Relaxed structures: CoGa on amorphous ZrO2

The learned potential PET-MAD made the oxide and the electrode by melting and quenching. DFT then relaxed the atoms toward forces of 0.1 eV/Å.

A periodic stack of oxide and electrode (Co41Ga40O84Zr42), relaxed in r2SCAN:
207
Lattice="10.5 0 0 0 10.5 0 0 0 25.84" pbc="T T T"
Zr 5.294 5.581 0.116
Zr 2.353 8.221 0.13
Zr 9.995 0.602 0.202
Zr 2.822 3.136 0.264
Zr 7.903 3.285 0.531
O 1.046 9.838 0.641
Zr 10.122 6.064 0.665
O 6.221 10.146 0.978
O 1.112 1.919 1.067
O 3.863 6.859 1.064
O 3.54 9.483 1.081
O 3.797 1.622 1.24
O 1.477 4.485 1.174
O 1.222 7.06 1.321
O 6.463 7.588 1.416
O 6.354 2.239 1.484
O 4.04 4.304 1.634
O 9.299 4.475 1.578
O 6.591 4.867 1.603
O 8.913 9.816 1.66
O 9.035 1.865 1.755
Zr 2.255 0.438 2.105
O 9.217 7.064 2.217
Zr 4.833 8.658 2.419
Zr 7.439 0.575 2.473
Zr 2.702 5.686 2.482
Zr 0.206 3.153 2.642
Zr 7.385 6.418 2.929
Zr 5.689 3.552 3.113
Zr 9.689 8.772 3.329
O 3.211 7.584 3.445
O 0.982 9.761 3.369
O 6.02 9.927 3.541
O 1.654 1.971 3.562
O 0.997 5.02 3.627
O 3.54 10.193 3.562
O 7.121 2.154 3.822
O 5.741 7.364 3.831
O 3.94 5.036 4.136
O 6.818 4.891 4.175
O 8.187 7.764 4.336
O 8.491 10.301 4.25
O 4.516 2.421 4.382
O 9.847 2.606 4.463
O 0.427 7.712 4.749
Zr 2.202 8.808 4.806
Zr 6.783 8.921 5.21
Zr 4.431 0.514 5.335
Zr 4.535 6.729 5.422
Zr 8.125 1.637 5.516
Zr 0.699 5.778 5.512
Zr 0.96 1.829 5.595
O 4.468 8.909 5.629
O 2.245 0.177 5.747
O 9.28 5.55 5.804
Zr 3.783 3.695 5.862
O 1.759 3.77 5.896
O 2.551 6.87 5.928
O 6.467 0.335 5.992
O 6.452 7.227 6.332
O 9.823 1.014 6.518
O 7.442 3.239 6.539
O 5.068 5.065 6.519
Zr 7.451 5.376 6.578
O 4.029 1.895 6.788
Ga 9.664 0.673 8.545
Ga 7.52 3.168 8.483
Ga 3.39 2.149 8.62
Ga 0.999 2.572 8.822
Ga 10.386 5.247 8.819
Ga 2.002 7.058 9.003
Ga 10.343 8.531 8.983
Co 8.025 5.39 9.223
Ga 6.583 7.525 9.338
Ga 5.707 5.057 9.382
Ga 3.743 8.936 9.457
Ga 3.087 4.712 9.585
Co 8.188 9.451 9.749
Ga 5.888 10.235 9.74
Co 7.675 1.295 9.846
Ga 1.473 10.293 9.83
Co 9.428 2.922 9.998
Ga 5.423 2.339 10.219
Co 4.359 6.806 10.431
Co 8.838 7.267 10.427
Co 3.592 0.666 10.506
Co 7.362 3.692 10.948
Co 1.014 3.975 10.873
Ga 0.667 6.556 11.245
Co 1.099 1.723 11.347
Co 9.281 5.066 11.3
Ga 9.379 0.512 11.35
Co 2.469 8.167 11.572
Ga 3.191 2.975 11.721
Co 5.023 4.687 11.683
Co 7.04 6.028 11.736
Co 0.037 8.953 11.681
Co 4.482 9.461 11.84
Ga 7.072 8.494 11.878
Ga 6.917 0.686 12.231
Ga 9.579 2.898 12.477
Co 1.962 10.377 12.486
Co 4.973 7.322 12.676
Co 9.32 7.31 12.95
Ga 6.382 3.142 13.055
Ga 0.826 4.709 13.166
Ga 3.415 5.501 13.296
Ga 3.957 0.937 13.436
Co 10.44 0.843 13.497
Co 1.562 6.987 13.472
Co 8.633 9.653 13.508
Co 1.775 2.321 13.676
Ga 8.297 5.229 13.786
Co 5.827 5.428 13.864
Co 4.178 3.293 14.02
Ga 3.081 8.76 13.99
Co 0.439 8.951 14.009
Ga 5.668 9.368 14.098
Co 7.125 7.458 14.165
Co 6.155 1.263 14.467
Co 9.88 3.695 14.822
Co 10.403 6.197 14.976
Co 1.854 0.084 15.093
Co 2.161 4.113 15.192
Co 4.638 7.209 15.163
Ga 8.36 1.937 15.311
Co 6.865 3.916 15.358
Co 7.504 10.119 15.527
Co 9.846 0.002 15.63
Ga 9.017 8.131 15.551
Ga 4.437 4.776 15.946
Ga 2.286 6.461 15.887
Ga 0.622 2.04 15.964
Ga 3.167 1.968 15.978
Co 6.447 6.171 16.143
Co 4.816 0.225 16.204
Co 6.095 8.597 16.524
Ga 0.835 8.81 16.539
Ga 5.607 2.428 16.635
Ga 8.606 5.012 16.565
Ga 3.488 8.838 16.727
Ga 0.623 4.604 16.959
Co 10.07 6.843 17.412
Ga 6.694 0.067 17.792
Ga 7.746 7.447 17.834
Co 1.958 7.431 18.084
O 2.804 0.606 19.144
O 7.327 1.182 19.324
O 0.311 6.843 19.263
O 3.287 7.423 19.506
O 0.243 2.599 19.699
O 2.347 4.39 19.742
O 8.837 4.294 19.784
O 7.25 7.188 19.833
O 5.358 5.017 19.899
Zr 2.222 2.239 19.96
Zr 3.408 9.391 19.973
Zr 0.331 4.949 20.123
O 5.461 9.896 20.076
Zr 8.799 2.264 20.177
Zr 7.194 5.281 20.505
Zr 3.671 5.747 20.558
O 1.452 9.413 20.804
O 4.055 2.381 20.883
Zr 10.437 8.018 20.903
O 8.813 9.197 20.9
Zr 5.817 1.301 20.98
O 7.076 3.003 21.21
Zr 6.754 8.641 21.154
O 1.615 6.516 21.505
O 9.348 6.347 21.648
O 4.994 7.59 21.738
O 9.375 1.46 21.956
O 0.631 4.159 21.998
O 3.651 9.895 22.032
O 6.973 0.053 22.096
O 1.833 1.728 22.054
O 3.489 4.781 22.405
O 6.804 5.461 22.464
Zr 1.683 10.208 22.733
O 5.388 2.089 22.93
Zr 3.481 2.785 22.942
O 0.043 8.853 22.865
Zr 8.891 10.11 22.915
O 8.785 3.904 23.116
O 7.658 8.193 23.144
Zr 6.822 3.526 23.33
Zr 1.705 5.563 23.264
Zr 10.438 2.73 23.366
Zr 8.513 6.197 23.541
Zr 4.346 8.353 23.492
O 0.228 0.674 23.996
O 1.81 3.575 24.219
O 2.606 9.301 24.243
O 2.907 6.88 24.329
O 10.487 5.794 24.431
O 5.47 9.777 24.454
O 3.449 1.59 24.623
O 5.647 7.204 24.738
O 6.925 2.145 24.902
O 4.508 4.034 24.901
O 8.451 10.139 24.91
O 7.259 4.824 24.98
O 9.544 2.57 25.228
O 8.615 7.167 25.424
Zr 5.271 1.059 25.54
Zr 7.08 8.622 25.476

A periodic stack of oxide and electrode (Co41Ga40O84Zr42), relaxed in r2SCAN:
207
Lattice="10.5 0 0 0 10.5 0 0 0 25.1551" pbc="T T T"
Zr 6.479 8.612 0.113
Zr 3.926 0.225 0.325
Zr 7.827 1.964 0.385
Zr 3.651 3.579 0.481
O 6.91 0.133 0.833
O 0.298 5.474 0.853
O 7.293 3.918 0.984
O 1.777 2.871 1.142
O 5.821 6.809 1.121
Zr 9.773 7.062 1.187
O 4.714 9.079 1.246
O 9.671 2.886 1.359
O 2.161 0.122 1.467
O 4.551 1.822 1.622
O 8.004 8.421 1.559
O 2.162 7.721 1.77
O 3.875 5.039 1.909
O 10.287 0.165 1.96
Zr 4.084 7.366 2.257
O 8.615 5.821 2.514
Zr 8.29 10.144 2.474
O 7.67 1.753 2.551
Zr 0.792 2.048 2.669
Zr 8.219 3.796 2.838
Zr 1.429 9.147 2.973
O 10.141 7.934 3.138
Zr 5.587 1.406 3.429
O 3.4 8.895 3.644
O 6.527 10.092 3.607
O 6.005 3.486 3.697
O 2.343 3.065 3.818
O 10.01 3.197 3.867
Zr 3.828 4.626 3.894
O 4.997 6.467 4.003
O 1.304 0.562 4.105
O 2.416 5.923 4.284
Zr 8.857 6.731 4.308
O 9.071 10.304 4.423
O 4.023 0.963 4.711
O 8.13 4.675 4.751
O 7.458 7.851 5.181
O 1.263 8.741 5.304
O 6.642 1.49 5.378
Zr 3.443 9.593 5.529
O 10.182 6.033 5.611
Zr 7.275 10.086 5.578
Zr 2.551 2.327 5.685
O 4.229 3.553 5.656
Zr 6.498 3.565 5.778
Zr 9.973 3.838 5.813
Zr 0.15 10.476 5.805
Zr 5.543 7.159 5.862
Zr 1.697 6.481 6.027
O 0.369 1.99 6.111
O 3.529 7.545 6.129
O 5.42 9.302 6.088
O 1.5 4.29 6.332
O 6.15 5.391 6.472
O 2.293 0.386 6.685
O 8.308 3.222 6.828
O 8.918 9.976 6.864
Co 3.48 6.805 8.016
Ga 2.498 4.674 8.348
Co 5.785 5.126 8.432
Ga 5.038 2.534 8.545
Ga 2.682 0.74 8.621
Ga 7.603 3.024 8.594
Ga 8.88 9.425 8.659
Ga 7.793 6.689 9.011
Ga 5.439 7.629 9.061
Co 1.42 6.811 9.186
Ga 2.893 8.701 9.239
Ga 0.582 2.255 9.319
Ga 6.547 0.438 9.411
Co 2.959 2.799 9.575
Ga 10.006 5.311 9.627
Co 9.865 7.65 9.851
Ga 0.536 10.001 9.914
Co 8.864 0.824 10.154
Co 9.182 3.211 10.238
Co 7.132 4.712 10.34
Co 7.286 8.785 10.26
Ga 4.449 4.646 10.46
Co 2.853 10.394 10.851
Ga 4.653 1.609 11.119
Co 3.616 7.271 11.15
Ga 5.08 9.277 11.144
Co 7.195 2.391 11.155
Ga 2.001 5.595 11.31
Co 5.985 6.585 11.285
Co 1.192 7.987 11.303
Co 0.515 3.788 11.398
Co 8.344 6.75 11.459
Ga 2.031 2.026 11.705
Ga 9.303 9.038 11.857
Ga 7.347 0.202 12.148
Ga 9.752 1.785 12.155
Co 6.067 4.039 12.341
Ga 8.662 4.499 12.288
Co 0.847 10.395 12.378
Co 7.051 8.424 12.84
Co 4.207 5.396 12.931
Ga 2.847 8.964 12.885
Co 0.144 5.896 13.08
Co 5.896 1.806 13.228
Co 4.839 7.643 13.2
Co 3.248 0.736 13.341
Co 1.842 4.201 13.349
Ga 3.927 3.032 13.407
Co 5.22 9.998 13.55
Ga 6.672 5.985 13.747
Co 2.38 6.682 13.728
Co 8.78 7.109 13.719
Co 10.16 3.462 13.849
Ga 0.462 8.432 13.76
Co 9.807 0.381 14.122
Ga 7.869 2.677 14.296
Ga 1.312 1.764 14.369
Co 7.123 0.201 14.668
Co 5.724 4.014 14.817
Co 8.912 5.051 14.988
Co 8.661 8.973 15.039
Co 3.814 8.864 15.12
Co 4.529 1.362 15.214
Co 3.259 4.39 15.243
Ga 6.166 8.335 15.275
Ga 4.407 6.396 15.412
Ga 0.984 5.155 15.47
Co 10.267 7.144 15.6
Ga 2.498 0.092 16.079
Ga 2.091 7.632 16.206
Ga 9.815 3.135 16.268
Ga 8.738 0.741 16.358
Co 6.528 1.81 16.355
Ga 8.003 6.865 16.419
Ga 0.094 9.4 16.413
Ga 7.333 4.287 16.655
Ga 4.663 3.313 16.846
Ga 5.151 10.183 16.809
Co 0.524 1.212 16.907
Ga 2.043 3.03 16.853
Co 7.457 9.287 17.059
O 2.349 7.131 18.164
O 4.916 3.884 18.646
O 4.259 9.805 18.597
O 1.761 4.049 18.726
O 9.681 6.859 18.731
Zr 0.852 5.914 18.954
O 7.715 9.116 18.962
O 8.62 2.634 19.102
Zr 8.044 0.603 19.193
O 10.289 0.556 19.242
O 6.193 1.51 19.379
Zr 0.14 2.699 19.398
Zr 3.613 8.048 19.442
Zr 6.827 3.693 19.546
O 4.61 6.423 20.047
Zr 4.367 0.79 20.071
Zr 3.492 4.379 20.056
Zr 8.351 7.487 20.052
O 3.03 2.255 20.171
O 10.142 4.49 20.249
O 7.418 5.551 20.294
O 2.076 8.709 20.527
O 2.036 5.901 20.602
Zr 0.606 10.135 20.849
O 9.735 8.704 20.988
O 5.341 4.127 21.128
O 4.57 9.379 21.134
O 8.019 0.338 21.32
O 6.718 8.065 21.311
O 0.266 1.908 21.375
O 7.757 3.005 21.517
O 2.475 0.289 21.726
O 5.218 1.292 21.848
Zr 5.803 6.373 21.854
O 2.936 3.976 22.019
Zr 8.975 4.672 22.026
O 8.986 6.665 21.989
Zr 6.359 9.938 22.287
Zr 2.354 2.107 22.552
O 3.805 6.954 22.555
Zr 3.061 8.886 22.611
Zr 2.055 5.79 22.735
Zr 9.126 1.437 22.778
Zr 5.968 3.025 22.752
O 7.034 4.971 22.938
O 1.29 7.7 22.926
O 10.422 10.186 22.862
O 0.256 4.901 23.053
Zr 9.591 8.2 23.151
O 7.788 9.162 23.596
O 7.051 1.538 23.651
O 9.044 3.276 23.827
O 6.016 7.131 23.789
O 0.918 1.929 23.942
O 5.037 9.714 23.869
O 3.691 1.935 24.149
O 2.45 9.902 24.25
O 5.261 4.072 24.429
O 2.386 4.604 24.455
O 9.254 0.809 24.763
O 8.525 6.644 24.758
Zr 0.355 3.834 24.942
Zr 6.761 5.555 24.957
Zr 0.624 0.011 25.066
O 10.392 8.621 25.093

A periodic stack of oxide and electrode (Co41Ga40O84Zr42), relaxed in r2SCAN:
207
Lattice="10.5 0 0 0 10.5 0 0 0 26.3512" pbc="T T T"
Zr 7.962 9.39 0.105
O 4.32 10.486 0.101
Zr 7.78 2.56 0.23
Zr 3.318 8.767 0.178
Zr 1.409 5.726 0.314
O 3.843 3.268 0.406
O 0.403 1.225 0.649
O 4.37 6.881 0.795
O 8.364 0.731 0.879
O 5.895 1.844 0.926
Zr 1.924 2.527 0.968
O 6.554 4.608 0.951
O 7.654 6.997 1.188
O 1.939 7.532 1.327
O 6.375 9.354 1.375
O 10.296 6.168 1.548
O 1.758 4.339 1.904
Zr 5.137 3.65 2.017
Zr 8.523 5.22 2.043
O 9.145 9.102 1.975
O 3.044 1.242 2.152
O 8.507 2.978 2.18
Zr 5.028 0.293 2.251
O 3.792 9.081 2.315
Zr 9.754 0.697 2.352
Zr 3.685 7.067 2.827
Zr 0.235 7.809 2.828
Zr 7.276 8.404 2.987
O 0.663 2.165 3.083
O 4.254 5.047 3.109
O 0.795 9.895 3.1
O 5.797 7.157 3.3
O 5.204 2.181 3.374
O 8.833 6.931 3.47
O 6.908 4.458 3.619
O 1.787 6.437 3.603
O 6.276 10.117 3.74
O 9.701 4.531 3.825
Zr 2.049 0.842 3.926
O 8.608 0.962 4.002
Zr 1.2 4.213 3.98
Zr 8.31 2.96 4.336
O 2.61 2.794 4.62
O 3.833 0.346 4.802
Zr 5.691 5.699 4.822
O 3.891 7.022 4.954
O 0.297 7.837 4.984
O 7.862 8.68 5.052
Zr 4.559 2.529 5.342
Zr 7.114 0.077 5.569
O 6.726 2.093 5.563
Zr 8.88 7.127 5.569
Zr 2.003 6.918 5.707
O 9.811 2.718 5.777
O 1.443 5.089 5.818
O 4.786 4.359 5.936
O 7.351 5.958 5.89
O 1.522 0.376 6.001
O 8.882 0.058 6.648
O 5.484 9.759 6.625
Zr 3.472 10.234 6.733
Zr 10.417 1.257 6.868
O 4.031 1.691 7.138
O 2.743 8.313 7.188
Ga 9.521 7.142 8.342
Ga 5.988 9.498 8.501
Co 8.392 10.188 8.496
Ga 7.101 3.406 8.663
Ga 3.485 8.05 8.95
Ga 4.565 1.813 8.967
Ga 4.906 5.652 9.133
Ga 9.335 4.455 9.257
Ga 9.42 1.647 9.389
Co 7.31 5.98 9.416
Co 6.79 1.035 9.66
Co 0.807 3.062 9.725
Ga 2.023 0.846 9.88
Ga 3.046 3.934 9.944
Ga 1.033 5.77 9.855
Co 7.809 8.37 9.862
Ga 10.268 9.127 9.856
Co 5.577 7.712 10.136
Co 4.179 10.192 10.077
Co 5.444 3.63 10.343
Co 3.164 6.44 10.725
Co 9.302 6.609 10.691
Co 8.543 0.086 11.066
Ga 2.469 8.807 11.098
Ga 7.762 2.557 11.227
Ga 6.267 9.754 11.41
Co 7.701 4.93 11.472
Ga 4.652 1.614 11.685
Co 10.121 4.276 11.686
Ga 10.205 1.753 11.844
Co 1.902 2.621 11.814
Ga 5.237 5.75 11.852
Co 0.855 7.274 12.002
Co 7.083 7.207 12.088
Co 8.935 8.478 12.088
Co 0.374 9.856 12.076
Co 3.88 3.852 12.349
Co 2.633 0.427 12.434
Ga 1.837 5.081 12.375
Co 4.601 8.209 12.37
Co 6.16 3.433 12.784
Co 6.8 1.186 12.994
Ga 9.554 6.108 13.102
Co 8.69 3.178 13.423
Co 3.386 6.561 13.428
Ga 8.877 0.031 13.526
Co 4.686 10.326 13.476
Co 2.093 8.985 13.6
Co 6.741 9.106 13.763
Co 0.725 0.841 13.919
Ga 7.307 5.213 13.906
Co 2.78 2.373 13.977
Ga 0.55 3.453 13.956
Co 10.267 8.446 14.02
Co 5.671 6.955 14.249
Co 5.032 1.932 14.485
Co 8.154 7.412 14.538
Ga 4.67 4.408 14.558
Ga 1.371 6.754 14.726
Ga 3.973 8.539 15.038
Co 2.857 0.291 15.165
Co 6.91 0.468 15.191
Co 7.114 3.01 15.191
Ga 9.253 1.631 15.66
Co 8.895 9.59 15.738
Ga 9.175 4.276 15.824
Ga 0.858 9.677 15.94
Ga 3.704 6.217 15.989
Ga 1.173 1.972 16.235
Co 7.235 5.806 16.18
Ga 6.745 8.36 16.288
Ga 9.657 7.447 16.49
Ga 4.857 10.422 16.491
Ga 3.599 2.418 16.565
Ga 0.575 5.472 16.853
Co 5.857 1.924 16.967
Co 4.857 4.383 17.025
Ga 7.733 0.242 17.454
Ga 7.079 3.876 17.607
Ga 2.634 4.554 17.784
Ga 5.667 6.537 17.761
O 7.754 0.385 19.335
Zr 6.099 1.698 19.364
O 7.54 3.239 19.418
O 5.081 6.915 19.549
O 2.687 4.974 19.734
Zr 4.628 4.934 20.243
O 4.67 2.908 20.319
O 1.139 7.422 20.443
O 7.439 8.367 20.41
O 5.146 0.13 20.484
O 0.092 10.386 20.52
O 0.075 3.41 20.587
Zr 0.935 5.483 20.718
Zr 5.317 8.595 20.69
O 9.302 5.616 20.817
Zr 8.652 10.04 20.987
Zr 8.577 3.655 21.06
O 2.501 0.393 21.273
O 6.745 5.102 21.383
Zr 1.459 9.095 21.504
O 3.527 8.308 21.649
Zr 0.742 1.693 21.652
Zr 7.941 6.849 21.737
O 8.974 1.6 21.755
Zr 4.114 1.529 21.935
O 2.468 2.737 22.078
O 9.503 8.387 22.098
O 6.276 2.272 22.183
O 4.299 5.326 22.222
O 6.017 7.815 22.46
O 1.652 5.415 22.551
O 7.359 10.163 22.614
O 0.591 0.181 23.096
O 8.157 3.766 23.137
Zr 5.953 4.178 23.211
Zr 3.285 6.871 23.282
O 1.518 7.982 23.279
O 0.372 3.121 23.375
Zr 7.688 1.519 23.511
O 8.804 6.304 23.519
O 4.63 0.443 23.629
O 4.224 3.082 23.779
Zr 2.258 3.789 23.924
Zr 5.867 9.284 23.944
Zr 10.138 7.818 24.007
Zr 9.637 4.384 24.522
O 5.989 5.549 24.569
O 4.182 8.161 24.661
O 6.477 2.744 24.859
O 2.792 5.67 24.896
O 9.087 2.052 24.979
O 6.915 0.186 25.086
Zr 0.67 0.521 25.076
O 2.383 1.763 25.216
O 0.115 6.242 25.191
O 6.912 8.084 25.227
O 9.591 9.367 25.164
Zr 4.66 1.742 25.452
O 1.028 3.892 25.744
O 1.707 9.47 25.662
O 8.804 4.401 26.317
Zr 6.126 6.454 26.3

A periodic stack of oxide and electrode (Co41Ga40O84Zr42), relaxed in r2SCAN:
207
Lattice="10.5 0 0 0 10.5 0 0 0 25.9445" pbc="T T T"
Zr 6.775 5.252 0.249
Zr 8.634 8.564 0.181
O 4.759 8.679 0.235
Zr 9.756 3.618 0.327
Zr 3.57 6.942 0.251
O 8.273 1.959 0.481
O 1.025 2.355 0.508
O 1.811 7.809 0.798
Zr 6.179 1.899 0.869
O 0.569 4.945 0.874
O 7.193 7.364 1.003
O 5.056 5.89 1.146
O 10.494 10.275 1.166
O 3.014 3.607 1.525
O 9.716 7.522 1.473
O 7.661 9.829 1.49
O 5.018 0.417 1.65
O 5.999 3.727 1.72
O 8.287 4.937 1.743
Zr 1.891 9.572 1.907
Zr 0.931 6.375 2.148
Zr 5.809 8.949 2.122
Zr 9.019 0.801 2.264
O 9.833 2.73 2.442
O 3.07 6.442 2.439
Zr 1.509 2.78 2.743
O 2.221 0.854 2.779
Zr 4.223 4.66 2.771
O 7.157 1.692 2.852
Zr 8.289 6.815 2.957
O 3.757 9.038 2.953
Zr 7.561 3.677 3.287
O 1.464 4.696 3.448
O 6.294 7.428 3.467
O 1.289 8.441 3.551
O 10.172 6.439 3.713
O 3.622 2.803 3.82
Zr 4.165 0.69 3.865
O 6.018 10.012 3.95
O 9.04 0.319 4.118
O 5.8 4.28 4.136
O 8.01 5.357 4.413
Zr 3.217 7.411 4.427
O 8.508 8.081 4.626
O 3.696 5.401 4.714
O 1.031 2.585 4.904
Zr 7.301 0.846 5.052
O 8.012 2.879 5.147
Zr 10.48 7.988 5.139
O 2.973 0.19 5.339
O 5.375 1.673 5.285
Zr 1.354 4.668 5.471
Zr 6.552 8.02 5.524
O 1.617 6.819 5.634
Zr 4.684 3.577 5.668
O 4.572 7.997 5.662
O 0.267 9.798 5.969
Zr 1.355 0.973 6.119
Zr 8.098 4.609 6.305
O 10.059 4.941 6.3
O 6.972 9.783 6.338
O 2.848 3.858 6.639
O 7.144 6.474 6.832
O 6.175 3.761 7.064
Co 10.13 9.73 7.789
Ga 8.601 1.367 7.912
Co 6.401 0.145 7.972
Ga 3.873 0.484 8.295
Ga 2.31 3.4 8.448
Co 1.694 1.114 8.677
Ga 5.989 2.513 8.684
Ga 6.881 6.458 8.792
Ga 9.963 7.616 8.835
Ga 1.731 9.209 8.926
Ga 5.296 8.65 9.039
Co 10.384 2.472 9.052
Ga 0.467 4.937 9.334
Ga 8.063 9.427 9.296
Ga 2.72 7.108 9.677
Ga 8.418 3.729 9.779
Ga 4.598 4.493 9.829
Ga 10.295 0.169 10.012
Co 3.84 2.318 9.973
Co 5.469 0.427 10.082
Co 8.913 6.028 10.235
Co 7.725 1.45 10.305
Co 4.973 6.718 10.306
Co 2.664 0.215 10.758
Co 7.412 7.681 10.839
Ga 1.665 2.628 10.949
Co 2.51 5.048 10.929
Co 6.714 5.193 11.045
Co 0.488 6.667 11.199
Co 9.776 2.048 11.341
Co 5.967 2.831 11.322
Ga 4.368 8.89 11.494
Ga 7.012 9.97 11.701
Co 0.04 4.389 11.752
Ga 1.058 8.995 11.896
Co 4.409 0.963 12.083
Co 3.751 3.23 12.338
Co 8.315 3.764 12.335
Co 2.591 7.205 12.379
Co 9.026 8.345 12.382
Ga 4.551 5.695 12.502
Co 1.575 1.057 12.75
Ga 8.41 6.038 12.746
Ga 9.83 0.064 12.899
Ga 7.694 1.589 12.855
Ga 6.536 7.879 13.083
Ga 1.876 5.02 13.331
Co 2.926 9.698 13.296
Co 6.301 4.229 13.407
Co 0.171 6.94 13.474
Ga 10.276 2.575 13.667
Co 5.272 10.145 13.848
Co 5.62 2.092 13.866
Co 4.297 7.87 13.94
Co 7.723 9.879 14.13
Co 9.954 4.849 14.264
Ga 3.396 1.481 14.387
Co 3.968 4.047 14.471
Co 5.792 6.183 14.702
Co 1.788 7.973 14.768
Co 9.944 8.995 14.819
Co 1.251 0.165 14.917
Co 8.082 7.364 14.893
Co 8.039 2.833 14.958
Co 1.75 3.098 14.974
Ga 3.509 6.314 15.517
Ga 7.826 5.125 15.576
Ga 9.252 0.785 15.675
Ga 6.563 0.872 15.771
Co 1.413 5.324 15.753
Ga 5.91 8.513 15.76
Ga 3.487 9.525 15.792
Ga 5.843 3.492 15.948
Ga 10.127 6.844 15.992
Ga 9.976 3.492 16.315
Ga 3.398 3.669 16.765
Ga 8.155 9.005 16.778
Ga 0.918 9.25 16.84
Ga 1.396 1.496 16.875
Co 1.321 3.615 17.772
Ga 1.421 6.017 17.935
O 0.571 9.346 18.69
O 7.873 4.781 19.048
O 2.398 7.21 19.043
Zr 9.783 4.297 19.511
O 10.438 6.277 19.493
O 4.393 5.292 19.554
O 4.733 9.185 19.553
O 8.209 0.091 19.705
O 1.201 3.529 19.679
Zr 10.23 0.503 19.75
Zr 3.196 3.572 19.791
O 9.079 2.357 19.889
Zr 6.787 9.178 19.93
O 3.645 1.68 20.066
Zr 6.381 5.131 20.194
O 6.187 7.166 20.2
Zr 4.011 7.287 20.32
Zr 0.805 7.86 20.323
Zr 4.069 0.039 20.991
O 6.064 0.339 21.021
Zr 7.507 1.769 21.027
O 5.98 3.317 20.996
O 2.444 9.279 20.974
O 10.153 9.399 21.006
O 0.719 1.334 21.279
O 2.553 3.969 21.724
O 9.843 4.189 21.686
O 2.359 6.928 21.716
O 7.587 8.595 21.75
O 7.462 5.57 22.142
O 4.868 5.761 22.112
O 4.729 8.365 22.082
Zr 0.917 2.947 22.36
O 10.244 7.279 22.356
O 8.466 0.566 22.477
Zr 6.336 7.269 22.729
O 7.462 2.781 22.844
Zr 9.29 9.164 22.866
Zr 2.506 8.762 22.964
Zr 9.541 5.578 23.139
Zr 5.964 4.158 23.231
Zr 2.931 5.46 23.192
O 3.74 10.389 23.251
O 0.933 4.851 23.613
O 4.093 3.764 23.731
O 0.82 9.628 23.661
O 1.858 2.002 23.991
O 3.229 7.391 24.183
O 8.245 7.82 24.182
Zr 8.008 1.505 24.287
O 9.885 2.38 24.419
O 6.057 5.996 24.414
O 9.171 10.23 24.825
O 8.796 5.001 25
O 6.344 0.55 25.056
Zr 0.644 0.668 25.116
O 6.555 3.429 25.143
Zr 4.344 10.498 25.233
O 2.938 5.234 25.311
Zr 2.801 3.206 25.461
O 4.307 1.962 25.743
O 2.409 10.367 25.92
